Relaxed point defects in NdZnAsO (P63mc)

Each is one defect in a periodic cell, named by the atoms that it adds and removes. Nearby atoms may have rearranged, and its site needn't be the most stable one. Unless it was free, the lattice is the bulk crystal's, which may come from another functional.

One interstitial As atom (As15Nd14O14Zn14, charge -3), loosely relaxed in r2SCAN:
57
Lattice="2.0225 10.5091 0 -8.0899 7.006 0 -2.0225 3.503 10.7034" pbc="T T T"
Zn -1.974 3.538 0.031
Zn -3.996 7.028 0.044
Zn 0.013 6.993 0.023
Zn -6.026 10.548 0.031
Zn -1.939 10.592 0.016
Zn -3.989 14.033 0.013
Zn -7.985 7.037 0.101
As 0.047 2.383 0.626
As -3.933 9.406 0.607
As 0.061 9.35 0.558
As -5.968 5.824 0.696
As -1.975 5.845 0.744
As -6.027 12.886 0.696
As -1.967 12.891 0.737
Nd -4.051 11.915 2.848
Nd -0.017 4.441 2.895
Nd -4.023 4.755 2.937
Nd -1.707 8.211 2.881
Nd -0.194 11.503 2.921
Nd -6.226 15.219 2.925
Nd -5.336 8.537 3.008
As -7.675 7.415 3.284
O -2.106 3.485 3.429
O 0.034 6.663 3.422
O -2.361 10.519 3.424
O -3.722 6.983 3.52
O -5.937 10.734 3.473
O -3.995 14.12 3.463
O 0.007 9.322 3.688
Zn -2.004 3.452 5.425
Zn -2.039 10.459 5.41
Zn -8.058 13.974 5.403
Zn -3.948 7.004 5.528
Zn -6.022 10.574 5.502
Zn -4.019 14.068 5.466
Zn -6.037 17.534 5.551
As -3.997 4.679 6.151
As -5.959 8.239 6.209
As -1.958 8.17 6.202
As -8.084 11.643 6.158
As -4.005 11.733 6.172
As -0.034 11.671 6.184
As -6.054 15.17 6.17
Nd -6.019 12.88 8.232
Nd -1.966 12.866 8.245
Nd -8.064 16.355 8.228
Nd -4.018 16.377 8.208
Nd -1.988 5.861 8.271
Nd -8.049 9.355 8.263
Nd -4.012 9.351 8.271
O -1.952 3.528 8.736
O -4.03 7.017 8.724
O -6.011 10.545 8.732
O -1.988 10.507 8.724
O -8.035 14.03 8.715
O -3.993 14.078 8.716
O -6.026 17.506 8.704

One interstitial As atom (As15Nd14O14Zn14, charge +2, atomic moments summing to 0.6 μB), loosely relaxed in r2SCAN:
57
Lattice="2.0225 10.5091 0 -8.0899 7.006 0 -2.0225 3.503 10.7034" pbc="T T T"
Zn -2.173 3.531 0.017
Zn -1.994 10.587 0.012
Zn -4.056 13.937 0.011
Zn -3.808 6.921 0.078
Zn -0.032 7.025 0.063
Zn 1.746 10.383 0.069
Zn -6.102 10.818 0.072
As -0.089 2.411 0.785
As -6.061 5.802 0.803
As -4.026 9.392 0.81
As -2.075 12.847 0.826
As -1.939 5.764 0.863
As -0.144 9.302 0.88
As -6.093 13.001 0.887
Nd -4.031 4.685 3.004
Nd -0.007 4.706 3.031
Nd -2.054 8.172 3.027
Nd -4.078 11.737 2.995
Nd -0.063 11.683 2.989
Nd -6.115 15.216 3.024
Nd -6.1 8.199 3.082
O -4.068 14.075 3.442
O -6.11 17.558 3.446
O -2.022 3.51 3.464
O -4.09 7.023 3.457
O -0.032 7.021 3.485
O -6.096 10.531 3.465
O -2.086 10.521 3.454
Zn -2.049 3.52 5.485
Zn -4.089 7.023 5.49
Zn -6.095 10.53 5.494
Zn -2.071 10.525 5.475
Zn -8.122 14.023 5.501
Zn -4.074 14.047 5.467
Zn -6.121 17.534 5.482
As -4.073 4.696 6.147
As -2.059 8.184 6.146
As -4.097 11.713 6.137
As -0.049 11.707 6.14
As -6.109 15.201 6.15
As -6.124 8.199 6.164
As -8.126 11.694 6.19
Nd -4.036 9.334 8.223
Nd -2.113 12.847 8.215
Nd -8.133 16.425 8.218
Nd -4.094 16.364 8.223
Nd -2.049 5.849 8.285
Nd -8.119 9.4 8.283
Nd -6.139 12.856 8.275
O -2.164 3.467 8.801
O -4.092 7.009 8.752
O -5.987 10.483 8.791
O -2.057 10.538 8.78
O -4.102 14.036 8.752
O -8.128 14.153 8.8
O -6.098 17.554 8.753
As -8.126 11.679 10.684

One interstitial As atom (As15Nd14O14Zn14, charge -2, atomic moments summing to 0.6 μB), loosely relaxed in r2SCAN:
57
Lattice="2.0225 10.5091 0 -8.0899 7.006 0 -2.0225 3.503 10.7034" pbc="T T T"
Zn -4.128 14.032 0.006
Zn -0.018 0.076 0.079
Zn -2.043 3.544 0.079
Zn -4.039 7.012 0.059
Zn -0.015 7.015 0.087
Zn -6.099 10.507 0.074
Zn -2.038 10.539 0.08
As -6.087 5.854 0.582
As -2.107 12.909 0.617
As -4.057 9.328 0.745
As 0.013 9.372 0.713
As -6.088 12.838 0.75
As -0.03 2.386 0.756
As -2.024 5.879 0.771
Nd -0.073 4.649 2.938
Nd -4.225 4.968 2.93
Nd -6.112 7.977 2.919
Nd -4.254 11.489 2.871
Nd -1.796 8.286 2.953
Nd -5.756 14.942 2.99
Nd -0.745 12.204 3.066
As 1.162 10.393 3.191
O -3.83 7.262 3.431
O 0.074 6.901 3.452
O -6.205 10.447 3.486
O -2.299 10.517 3.505
O -3.755 13.655 3.452
O -2.14 3.842 3.559
O -4.098 16.359 3.703
Zn -4.039 7.087 5.412
Zn -8.047 14.023 5.445
Zn -3.928 13.976 5.447
Zn -6.122 10.488 5.489
Zn -2.085 10.512 5.529
Zn -6.096 17.459 5.518
Zn -2.038 3.622 5.563
As -4.058 4.762 6.218
As -6.102 8.175 6.161
As -1.985 8.188 6.168
As -8.088 11.719 6.206
As -4.106 11.666 6.21
As -0.065 11.749 6.157
As -6.022 15.114 6.182
Nd -8.118 9.374 8.238
Nd -8.116 16.354 8.236
Nd -4.061 16.37 8.248
Nd -2.046 5.879 8.31
Nd -4.061 9.371 8.275
Nd -6.077 12.861 8.303
Nd -2.042 12.88 8.271
O -2.045 3.554 8.744
O -6.125 17.528 8.701
O -4.058 7.057 8.766
O -6.061 10.521 8.754
O -2.017 10.53 8.773
O -8.087 14.05 8.769
O -4.047 14.026 8.767

One interstitial Nd atom (As14Nd15O14Zn14, charge +3), loosely relaxed in r2SCAN:
57
Lattice="2.0225 10.5091 0 -8.0899 7.006 0 -2.0225 3.503 10.7034" pbc="T T T"
Zn -2.052 3.476 0.116
Zn -0.003 7.002 0.106
Zn -2.035 10.527 0.128
Zn -4.022 14.017 0.127
Zn -3.858 6.918 0.278
Zn 1.855 10.411 0.283
Zn -6.069 10.715 0.284
As -0.009 2.344 0.822
As -6.044 5.834 0.822
As -4.038 9.348 0.839
As -2.025 12.838 0.824
As -1.923 5.765 0.861
As -0.084 9.29 0.863
As -6.067 12.954 0.873
Nd -0.019 11.691 2.949
Nd -4.03 4.65 2.951
Nd 0.005 4.684 3.025
Nd -6.058 8.187 3.005
Nd -2.009 8.17 2.981
Nd -4.037 11.69 2.954
Nd -6.077 15.184 2.989
O -4.039 6.993 3.442
O -6.073 17.542 3.444
O -2.011 3.501 3.493
O -0.005 7.003 3.518
O -6.069 10.522 3.487
O -2.03 10.511 3.454
O -4.052 14.025 3.456
Zn -4.037 6.972 5.423
Zn -2.024 10.512 5.437
Zn -4.072 14.021 5.431
Zn -6.068 17.537 5.426
Zn -2.011 3.501 5.492
Zn -6.066 10.53 5.492
Zn -8.109 14.009 5.517
As -6.034 8.162 6.145
As -4.082 4.644 6.157
As -2.059 8.221 6.165
As -0.033 11.646 6.16
As -4.005 11.682 6.152
As -6.085 15.229 6.158
As -8.096 11.68 6.256
Nd -2.306 6.011 8.011
Nd -8.101 9.039 8.009
Nd -5.791 12.986 8.01
Nd -4.061 16.341 8.325
Nd -4.086 9.422 8.361
Nd -1.938 12.844 8.36
Nd -8.143 16.274 8.358
O -4.139 7.089 8.796
O -2.024 10.511 8.81
O -3.939 14.038 8.809
O -6.105 17.416 8.803
O -1.946 3.544 8.886
O -6.118 10.595 8.881
O -8.096 13.93 8.897
Nd -8.097 11.677 9.675

One interstitial Nd atom (As14Nd15O14Zn14, charge +2, atomic moments summing to 0.6 μB), relaxed in r2SCAN:
57
Lattice="2.0225 10.5091 0 -8.0899 7.006 0 -2.0225 3.503 10.7034" pbc="T T T"
Zn -2.051 3.49 0.114
Zn 0.002 6.999 0.097
Zn -2.017 10.523 0.125
Zn -4.013 14.003 0.129
Zn -3.864 6.905 0.277
Zn 1.867 10.441 0.282
Zn -6.091 10.718 0.27
As -0.022 2.367 0.847
As -6.049 5.818 0.837
As -4.033 9.352 0.824
As -2.013 12.832 0.826
As -1.921 5.773 0.865
As -0.067 9.288 0.859
As -6.06 12.954 0.878
Nd -4.032 4.647 2.954
Nd 0.008 4.678 3.029
Nd -6.058 8.184 3.006
Nd -2.009 8.17 2.973
Nd -4.035 11.685 2.961
Nd -0.009 11.69 2.96
Nd -6.07 15.184 2.995
O -4.039 6.995 3.439
O -2.027 10.508 3.445
O -6.069 17.542 3.443
O -2.013 3.503 3.496
O -0.006 7.003 3.505
O -6.064 10.517 3.485
O -4.047 14.017 3.451
Zn -4.04 6.975 5.427
Zn -2.023 10.514 5.437
Zn -4.074 14.012 5.44
Zn -6.07 17.535 5.433
Zn -2.014 3.502 5.5
Zn -6.063 10.528 5.497
Zn -8.098 14.006 5.509
As -4.085 4.651 6.149
As -6.039 8.163 6.137
As -4.005 11.681 6.147
As -6.078 15.227 6.142
As -2.052 8.213 6.15
As -0.028 11.65 6.156
As -8.096 11.678 6.254
Nd -2.292 6.007 8.044
Nd -8.085 9.058 8.049
Nd -5.837 12.976 8.066
Nd -4.105 9.44 8.322
Nd -1.944 12.848 8.337
Nd -8.135 16.27 8.326
Nd -4.061 16.342 8.307
O -4.144 7.088 8.799
O -2.021 10.512 8.804
O -3.93 14.047 8.814
O -6.101 17.414 8.806
O -1.969 3.545 8.867
O -6.125 10.544 8.889
O -8.13 13.958 8.881
Nd -8.103 11.68 9.718

One interstitial Zn atom (As14Nd14O14Zn15, charge +2), relaxed in r2SCAN:
57
Lattice="2.0225 10.5091 0 -8.0899 7.006 0 -2.0225 3.503 10.7034" pbc="T T T"
Zn -2.079 3.504 0.035
Zn -1.996 10.561 0.049
Zn -4.027 13.979 0.034
Zn -3.865 6.908 0.075
Zn 0.002 7.007 0.08
Zn 1.837 10.432 0.075
Zn -6.068 10.706 0.072
Zn -6.067 8.174 0.174
As -0.012 2.348 0.798
As -6.062 5.836 0.798
As -1.941 5.778 0.83
As -4.027 9.332 0.794
As -0.076 9.307 0.841
As -6.048 12.93 0.836
As -2.021 12.85 0.801
Nd -4.006 4.66 2.954
Nd 0.026 4.688 2.983
Nd -2.016 8.151 2.981
Nd -4.047 11.707 2.951
Nd -0.021 11.658 2.955
Nd -6.081 15.194 2.984
Nd -6.061 8.174 3.194
O -1.993 3.486 3.422
O -2.053 10.499 3.418
O -4.041 14.046 3.418
O -4.045 6.995 3.46
O 0.001 7.009 3.469
O -6.058 10.516 3.467
O -6.077 17.529 3.466
Zn -2.016 3.493 5.44
Zn -2.039 10.509 5.436
Zn -4.045 14.021 5.434
Zn -4.033 6.982 5.487
Zn -6.064 10.533 5.495
Zn -8.097 14.016 5.487
Zn -6.095 17.511 5.494
As -4.046 4.657 6.135
As -2.036 8.189 6.144
As -4.044 11.693 6.136
As -0.027 11.68 6.135
As -6.069 15.181 6.144
As -6.072 8.177 6.175
As -8.104 11.681 6.154
Nd -2.053 5.856 8.212
Nd -8.105 9.329 8.225
Nd -6.054 12.861 8.216
Nd -8.106 16.363 8.243
Nd -4.032 9.352 8.257
Nd -2.039 12.842 8.251
Nd -4.052 16.345 8.252
O -2.031 3.508 8.785
O -4.048 7.011 8.756
O -6.058 10.511 8.781
O -2.02 10.518 8.783
O -8.092 14.026 8.786
O -4.05 14.017 8.77
O -6.071 17.523 8.758

One interstitial Zn atom (As14Nd14O14Zn15, charge +1, atomic moments summing to 0.5 μB), relaxed in r2SCAN:
57
Lattice="2.0225 10.5091 0 -8.0899 7.006 0 -2.0225 3.503 10.7034" pbc="T T T"
Zn -2.045 3.473 0.067
Zn -3.864 6.911 0.079
Zn -0.004 7.006 0.083
Zn 1.838 10.422 0.08
Zn -2.037 10.541 0.07
Zn -6.069 10.712 0.08
Zn -4.023 14.024 0.065
As 0.013 2.332 0.812
As -1.943 5.768 0.84
As -6.059 5.864 0.819
As -4.051 9.325 0.817
As -0.087 9.307 0.848
As -2.024 12.847 0.812
As -6.048 12.942 0.847
Nd -4.011 4.665 2.958
Nd 0.024 4.683 2.98
Nd -2.02 8.154 2.984
Nd -4.047 11.704 2.956
Nd -0.017 11.665 2.958
Nd -6.08 15.194 2.983
Nd -6.063 8.175 3.094
O -1.998 3.495 3.438
O -2.047 10.504 3.428
O -4.041 14.044 3.423
O -4.048 6.998 3.454
O 0.002 7.004 3.47
O -6.062 10.515 3.462
O -6.079 17.528 3.456
Zn -2.035 10.508 5.449
Zn -4.042 14.019 5.443
Zn -2.022 3.501 5.459
Zn -4.043 6.988 5.484
Zn -6.058 10.51 5.491
Zn -8.086 14.016 5.49
Zn -6.088 17.512 5.485
As -4.048 4.664 6.143
As -2.026 8.174 6.137
As -4.055 11.689 6.131
As -0.02 11.691 6.131
As -6.065 15.181 6.148
As -6.077 8.171 6.163
As -8.095 11.679 6.153
Nd -3.999 9.304 8.248
Nd -2.091 12.835 8.249
Nd -8.084 16.415 8.245
Nd -1.994 5.82 8.262
Nd -8.093 9.399 8.265
Nd -6.117 12.829 8.264
Nd -4.054 16.348 8.274
O -2.14 3.447 8.78
O -4.033 6.979 8.783
O -5.95 10.449 8.776
O -2.022 10.517 8.784
O -4.084 14.02 8.787
O -8.092 14.15 8.783
O -6.05 17.555 8.784
Zn -8.087 11.678 10.536

O in place of one As atom (As13Nd14O15Zn14, charge +1), relaxed in r2SCAN:
56
Lattice="2.0225 10.5091 0 -8.0899 7.006 0 -2.0225 3.503 10.7034" pbc="T T T"
Zn 0.004 0.263 0.084
O 0.004 2.339 0.082
Zn -1.804 3.385 0.089
Zn -4.011 6.948 0.136
Zn 0.032 7.082 0.132
Zn -6.282 10.381 0.092
Zn -2.087 10.506 0.13
Zn -4.041 14.001 0.136
As -1.933 5.77 0.795
As -6.117 5.895 0.798
As -4.142 9.309 0.807
As 0.034 9.456 0.798
As -6.098 12.767 0.801
As -1.933 12.853 0.8
Nd -4.017 4.641 2.934
Nd -2.02 8.172 2.942
Nd -4.081 11.666 2.936
Nd -6.055 15.216 2.933
Nd 0.009 4.761 3.017
Nd -5.989 8.121 3.02
Nd -0.083 11.633 3.024
O -1.944 3.46 3.387
O -6.15 10.456 3.389
O -4.051 14.013 3.402
O -6.074 17.61 3.386
O -4.016 6.977 3.455
O 0.006 7.048 3.454
O -2.07 10.496 3.456
Zn -2.004 3.483 5.439
Zn -6.095 10.488 5.443
Zn -4.059 14.011 5.438
Zn -6.073 17.543 5.441
Zn -4.029 6.972 5.498
Zn -2.069 10.497 5.499
Zn -8.075 14.047 5.496
As -4.043 4.638 6.122
As -8.095 11.688 6.141
As -4.088 11.679 6.137
As -0.022 11.669 6.149
As -6.06 15.213 6.136
As -6.066 8.166 6.153
As -2.032 8.176 6.156
Nd -2.033 5.84 8.255
Nd -8.106 9.344 8.293
Nd -4.045 9.34 8.292
Nd -6.089 12.837 8.287
Nd -2.039 12.865 8.286
Nd -8.105 16.343 8.299
Nd -4.054 16.35 8.288
O -2.025 3.521 8.786
O -4.035 6.996 8.789
O -6.063 10.495 8.815
O -2.02 10.54 8.813
O -8.105 14.004 8.792
O -4.074 14.014 8.81
O -6.07 17.518 8.824

O in place of one Nd atom (As14Nd13O15Zn14, charge -3), loosely relaxed in r2SCAN:
56
Lattice="2.0225 10.5091 0 -8.0899 7.006 0 -2.0225 3.503 10.7034" pbc="T T T"
Zn -4.007 6.953 0.043
Zn -3.883 13.943 0.011
Zn -1.935 3.515 0.084
Zn 0.077 6.964 0.071
Zn -2.011 10.417 0.075
Zn -6.046 10.521 0.079
As -6.081 5.806 0.553
As -1.952 5.83 0.825
As -4.048 9.323 0.811
As -5.992 12.839 0.806
As -1.882 12.754 0.81
As 0.066 2.38 0.894
As -0.005 9.262 0.861
Nd -3.944 4.612 2.848
Nd -6.041 8.167 2.931
Nd -1.997 8.15 2.891
Nd -4.011 11.653 2.881
Nd -6.036 15.172 2.892
Nd 0.052 4.667 2.964
Nd 0.054 11.639 2.973
O -4.047 6.956 3.291
O -3.996 14.027 3.294
O -1.985 3.483 3.439
O 0.028 7.002 3.383
O -6.029 10.494 3.446
O -2.005 10.491 3.39
O -6.022 17.496 3.427
Zn -4.045 7.027 5.33
Zn -4.023 13.997 5.33
Zn -1.969 10.51 5.412
Zn -8.048 13.968 5.41
Zn -1.96 3.464 5.491
Zn -6.064 10.442 5.501
Zn -6.01 17.51 5.497
As -4.027 4.67 5.906
As -1.995 8.161 6.037
As -4.02 11.682 6.032
As -6.026 15.146 6.04
As -6.019 8.126 6.148
As -8.066 11.657 6.141
As 0.033 11.654 6.141
Nd -2.037 5.902 8.13
Nd -3.999 9.381 8.213
Nd -6.091 12.816 8.245
Nd -2.05 12.816 8.155
Nd -7.956 16.351 8.249
Nd -3.802 16.186 8.288
O -3.953 7.122 8.779
O -1.947 10.487 8.775
O -4.082 13.878 8.758
O -8.098 14.032 8.779
O -5.881 16.896 8.842
O -5.638 10.727 8.851
O -1.344 14.794 8.9
O -9.085 9.846 9.837
Zn -0.469 14.294 10.596

O in place of one Nd atom (As14Nd13O15Zn14, charge -5), loosely relaxed in r2SCAN:
56
Lattice="2.0225 10.5091 0 -8.0899 7.006 0 -2.0225 3.503 10.7034" pbc="T T T"
Zn -1.95 3.433 0.125
Zn -2.039 10.402 0.116
Zn -6.098 10.514 0.087
Zn -3.99 13.937 0.061
Zn -0.042 6.967 0.17
As -2.045 5.762 0.815
As 0.024 9.308 0.815
As -6.058 12.841 0.845
As -1.967 12.753 0.825
As 0.035 2.276 0.899
As -6.058 5.695 0.88
As -4.085 9.321 0.853
Nd -2.017 8.129 2.813
Nd -4.016 4.627 2.89
Nd -0.001 4.632 2.882
Nd -6.054 8.121 2.946
Nd -4.059 11.624 2.901
Nd 0.019 11.615 2.909
Nd -6.065 15.159 2.897
O -2.032 3.433 3.411
O -4.035 6.956 3.386
O -0.005 7.014 3.354
O -6.058 10.445 3.438
O -2.03 10.456 3.364
O -4.042 13.969 3.381
O -6.067 17.482 3.449
Zn -4.063 6.986 5.413
Zn -1.997 10.466 5.383
Zn -8.094 13.986 5.365
Zn -4.045 13.955 5.402
Zn -2.026 3.442 5.455
Zn -6.087 10.428 5.489
Zn -6.066 17.499 5.504
As -8.103 11.663 5.947
As -4.065 4.636 6.039
As -4.051 11.623 6.029
As -2.022 8.138 6.058
As -0.024 11.654 6.117
As -6.071 15.132 6.062
As -6.064 8.119 6.169
Nd -1.829 5.676 8.238
Nd -8.03 16.425 8.243
Nd -3.981 9.231 8.306
Nd -6.31 12.713 8.253
Nd -2.177 12.764 8.307
Nd -3.975 16.254 8.305
O -3.98 6.914 8.825
O -2.005 10.439 8.826
O -4.136 13.957 8.799
O -8.138 14.25 8.796
O -5.466 10.714 8.852
O -0.641 14.197 8.866
O -5.978 17.067 8.857
O -8.112 11.602 9.216
Zn -9.621 10.618 10.435
Zn -6.591 10.635 10.422

O in place of one Zn atom (As14Nd14O15Zn13, charge +2), relaxed in r2SCAN:
56
Lattice="2.0225 10.5091 0 -8.0899 7.006 0 -2.0225 3.503 10.7034" pbc="T T T"
Zn -6.003 10.368 0.039
Zn -2.033 3.478 0.055
Zn -4.114 7.01 0.061
Zn 0.065 7.069 0.05
Zn -1.964 10.646 0.054
Zn -4.224 14.002 0.05
O -6.117 17.564 0.594
As 0.004 2.02 0.721
As -6.272 5.912 0.72
As 0.254 9.553 0.719
As -1.985 5.863 0.776
As -3.896 9.325 0.805
As -6.149 12.708 0.808
As -2.085 12.981 0.794
Nd -4.041 11.675 2.946
Nd -4.01 4.659 3.019
Nd 0.01 4.699 3.033
Nd -6.061 8.164 3.041
Nd -2.043 8.155 3.025
Nd -6.061 15.173 3.03
Nd 0.014 11.68 3.056
O -2.007 3.51 3.436
O -4.045 6.997 3.435
O -0.007 7.025 3.436
O -6.074 10.49 3.405
O -2.011 10.5 3.402
O -4.046 14.024 3.404
O -6.057 17.505 3.474
Zn -6.051 10.507 5.438
Zn -2.031 10.498 5.436
Zn -4.047 13.998 5.437
Zn -2.007 3.504 5.488
Zn -4.057 6.994 5.482
Zn -8.101 14.025 5.482
Zn -6.062 17.494 5.492
As -4.065 4.67 6.104
As -6.069 8.186 6.143
As -2.044 8.178 6.131
As -8.065 11.689 6.104
As -4.043 11.674 6.113
As -0.01 11.657 6.111
As -6.065 15.166 6.145
Nd -2.03 5.766 8.208
Nd -8.154 9.37 8.215
Nd -6.041 12.839 8.237
Nd -1.978 12.894 8.206
Nd -8.118 16.323 8.243
Nd -4.063 16.382 8.244
Nd -4.052 9.353 8.259
O -2.019 3.498 8.564
O -4.035 7.006 8.771
O -6.076 10.513 8.776
O -2.011 10.536 8.774
O -8.072 13.962 8.767
O -4.024 14.062 8.772
O -6.123 17.51 8.773

O in place of one Zn atom (As14Nd14O15Zn13, charge -2), loosely relaxed in r2SCAN:
56
Lattice="2.0225 10.5091 0 -8.0899 7.006 0 -2.0225 3.503 10.7034" pbc="T T T"
Zn -2.004 10.5 0.012
Zn -1.946 3.473 0.113
Zn -4.074 7 0.107
Zn 0.01 6.95 0.062
Zn -6.119 10.503 0.113
Zn -3.976 14.063 0.104
As 0.071 9.315 0.435
As -2.014 5.827 0.733
As -6.129 5.877 0.744
As -4.028 9.372 0.729
As -6.011 12.86 0.748
As 0.016 2.221 0.755
As -1.967 12.812 0.759
O 0.143 9.462 2.274
Nd 0.036 4.642 2.839
Nd -5.995 8.197 2.832
Nd -1.867 8.252 2.78
Nd -4.019 4.729 2.86
Nd -4.019 11.717 2.902
Nd -6.028 15.261 2.904
Nd 0.085 11.689 2.952
O -2.001 3.574 3.416
O 0.055 6.936 3.367
O -3.982 7.05 3.374
O -6.028 10.526 3.405
O -2.066 10.587 3.412
O -3.981 14.028 3.417
O -5.884 17.61 3.495
Zn -1.993 3.554 5.43
Zn -3.996 7.072 5.377
Zn -6.059 10.519 5.423
Zn -2.005 10.505 5.418
Zn -8.06 14.001 5.377
Zn -4.006 14.04 5.427
Zn -5.976 17.556 5.478
As -4.029 4.739 6.099
As -1.973 8.183 6.11
As -8.057 11.699 6.136
As -4.033 11.697 6.12
As 0.034 11.693 6.085
As -6.052 15.201 6.107
As -6.004 8.219 6.175
Nd -1.939 12.907 8.115
Nd -2.009 5.792 8.332
Nd -8.132 9.393 8.332
Nd -4.036 9.36 8.269
Nd -6.049 12.87 8.253
Nd -8.072 16.354 8.263
Nd -4.026 16.393 8.257
O -2.011 3.515 8.564
O -1.981 10.534 8.732
O -4.008 14.052 8.698
O -4.022 7.02 8.774
O -6.049 10.55 8.775
O -8.064 14.028 8.771
O -6.052 17.525 8.763

O in place of one Zn atom (As14Nd14O15Zn13, charge -4), loosely relaxed in r2SCAN:
56
Lattice="2.0225 10.5091 0 -8.0899 7.006 0 -2.0225 3.503 10.7034" pbc="T T T"
Zn -1.972 3.472 0.143
Zn -1.986 10.438 0.131
Zn -4.054 6.954 0.196
Zn 0.02 7.039 0.188
Zn -6.108 10.488 0.184
Zn -3.984 14.015 0.168
As -6.087 5.829 0.819
As -6.029 12.832 0.843
As 0.026 2.29 0.879
As -1.991 5.831 0.854
As -4.049 9.316 0.85
As 0.047 9.332 0.88
As -1.997 12.795 0.858
Nd 0.03 4.617 2.91
Nd -4.035 4.657 2.878
Nd -6.057 8.145 2.881
Nd -1.965 8.161 2.902
Nd 0.06 11.634 2.886
Nd -6.053 15.184 2.883
Nd -4.01 11.648 2.95
O -1.991 3.462 3.412
O -4.025 7.011 3.412
O 0.026 6.983 3.449
O -4.054 13.979 3.423
O -6.026 10.488 3.457
O -2.007 10.488 3.457
O -6.031 17.487 3.477
Zn -1.98 3.444 5.439
Zn -3.999 7.01 5.43
Zn -4.038 13.991 5.444
Zn -6.027 10.482 5.481
Zn -1.997 10.461 5.484
Zn -8.061 13.976 5.468
Zn -6.036 17.487 5.498
As -4.019 4.656 5.981
As -6.027 8.141 6.149
As -8.071 11.644 6.123
As 0.015 11.63 6.142
As -1.992 8.14 6.173
As -4.012 11.677 6.153
As -6.05 15.153 6.162
Nd -3.973 9.428 8.323
Nd -6.167 12.806 8.324
Nd -8.022 9.248 8.365
Nd -3.839 16.205 8.362
Nd -8.069 16.317 8.359
Nd -2.172 5.638 8.471
Nd -1.907 13.057 8.464
O -1.782 3.365 8.602
O -4.257 13.864 8.832
O -4.049 7.25 8.851
O -6.025 10.499 8.857
O -1.95 10.493 8.877
O -8.089 14.019 8.872
O -6.056 17.432 8.862
O -2.031 15.174 9.154

O in place of one Zn atom (As14Nd14O15Zn13, charge -1, atomic moments summing to 0.6 μB), loosely relaxed in r2SCAN:
56
Lattice="2.0225 10.5091 0 -8.0899 7.006 0 -2.0225 3.503 10.7034" pbc="T T T"
Zn -1.909 3.564 0.101
Zn -4.016 6.984 0.103
Zn -6 10.478 0.081
Zn -3.963 14.037 0.097
As 0.483 9.638 0.435
As 0.04 2.267 0.742
As -1.885 5.957 0.74
As -3.886 9.368 0.74
As -1.926 12.849 0.74
As -6.032 12.853 0.737
As -6.058 5.855 0.766
O -0.03 9.352 2.245
Nd -6.012 8.179 2.845
Nd -4.043 4.709 2.861
Nd 0.014 4.653 2.885
Nd 0.026 11.644 2.924
Nd -4.038 11.721 2.901
Nd -6.087 15.251 2.887
Nd -1.944 8.216 2.984
O -2.013 3.56 3.395
O 0.038 6.906 3.444
O -4.036 7.016 3.411
O -6.047 10.514 3.394
O -4.004 14.026 3.415
O -5.944 17.586 3.434
O -2.096 10.596 3.453
Zn -2.016 3.525 5.404
Zn -4.032 7.044 5.424
Zn -6.079 10.502 5.415
Zn -8.063 13.973 5.447
Zn -4.032 14.038 5.422
Zn -6.003 17.538 5.43
Zn -2.032 10.526 5.451
As -4.041 4.716 6.089
As -1.994 8.181 6.116
As -4.079 11.691 6.104
As 0.027 11.678 6.068
As -6.063 15.203 6.106
As -6.043 8.205 6.155
As -8.084 11.657 6.157
Nd -2.024 12.875 8.042
Nd -8.072 16.337 8.243
Nd -4.035 16.395 8.249
Nd -2.03 5.763 8.321
Nd -4.043 9.359 8.252
Nd -6.057 12.845 8.257
Nd -8.178 9.389 8.376
O -2.13 3.461 8.664
O -1.98 10.541 8.681
O -4.028 14.054 8.67
O -4.014 7.035 8.771
O -6.054 10.524 8.776
O -8.064 14.004 8.767
O -6.065 17.52 8.762
Zn -1.898 10.631 10.669
Zn -3.854 14.022 10.661

O in place of one Zn atom (As14Nd14O15Zn13, charge -3, atomic moments summing to 0.6 μB), loosely relaxed in r2SCAN:
56
Lattice="2.0225 10.5091 0 -8.0899 7.006 0 -2.0225 3.503 10.7034" pbc="T T T"
Zn 0.064 7.083 0.007
Zn -6.041 10.493 0.026
Zn -1.914 10.516 0.025
Zn -1.918 3.509 0.073
Zn -4.03 6.977 0.075
Zn -3.963 14.072 0.065
As 0.191 9.454 0.509
As 0.043 2.242 0.677
As -6.095 5.886 0.715
As -1.943 5.884 0.703
As -3.963 9.364 0.691
As -6.034 12.857 0.674
As -1.963 12.862 0.719
Nd -0.02 4.564 2.83
Nd -5.934 8.197 2.815
Nd -4.047 4.706 2.856
Nd -1.792 8.297 2.889
Nd 0.037 11.473 2.885
Nd -4.097 11.789 2.871
Nd -6.207 15.339 2.885
O -2.038 3.508 3.377
O 0.051 6.764 3.358
O -3.978 7.014 3.38
O -6.041 10.516 3.38
O -2.219 10.653 3.366
O -4.025 14.072 3.41
O -5.816 17.667 3.413
O 0.023 9.352 3.661
Zn -2.009 3.513 5.382
Zn -4.01 7.044 5.384
Zn -6.053 10.519 5.41
Zn -1.995 10.513 5.362
Zn -8.052 14.014 5.353
Zn -4.022 14.047 5.415
Zn -6.028 17.544 5.394
As -4.029 4.717 6.084
As -6.026 8.206 6.136
As -1.995 8.179 6.112
As -8.065 11.683 6.106
As -4.037 11.702 6.105
As 0.021 11.696 6.099
As -6.041 15.201 6.121
Nd -4.023 9.357 8.222
Nd -6.029 12.863 8.225
Nd -1.941 12.908 8.193
Nd -8.069 16.36 8.207
Nd -4.028 16.388 8.236
Nd -2.004 5.798 8.255
Nd -8.137 9.407 8.302
O -1.999 3.542 8.55
O -4.019 7.027 8.744
O -6.028 10.537 8.744
O -1.987 10.522 8.687
O -8.044 14.016 8.707
O -4.016 14.061 8.701
O -6.048 17.531 8.732
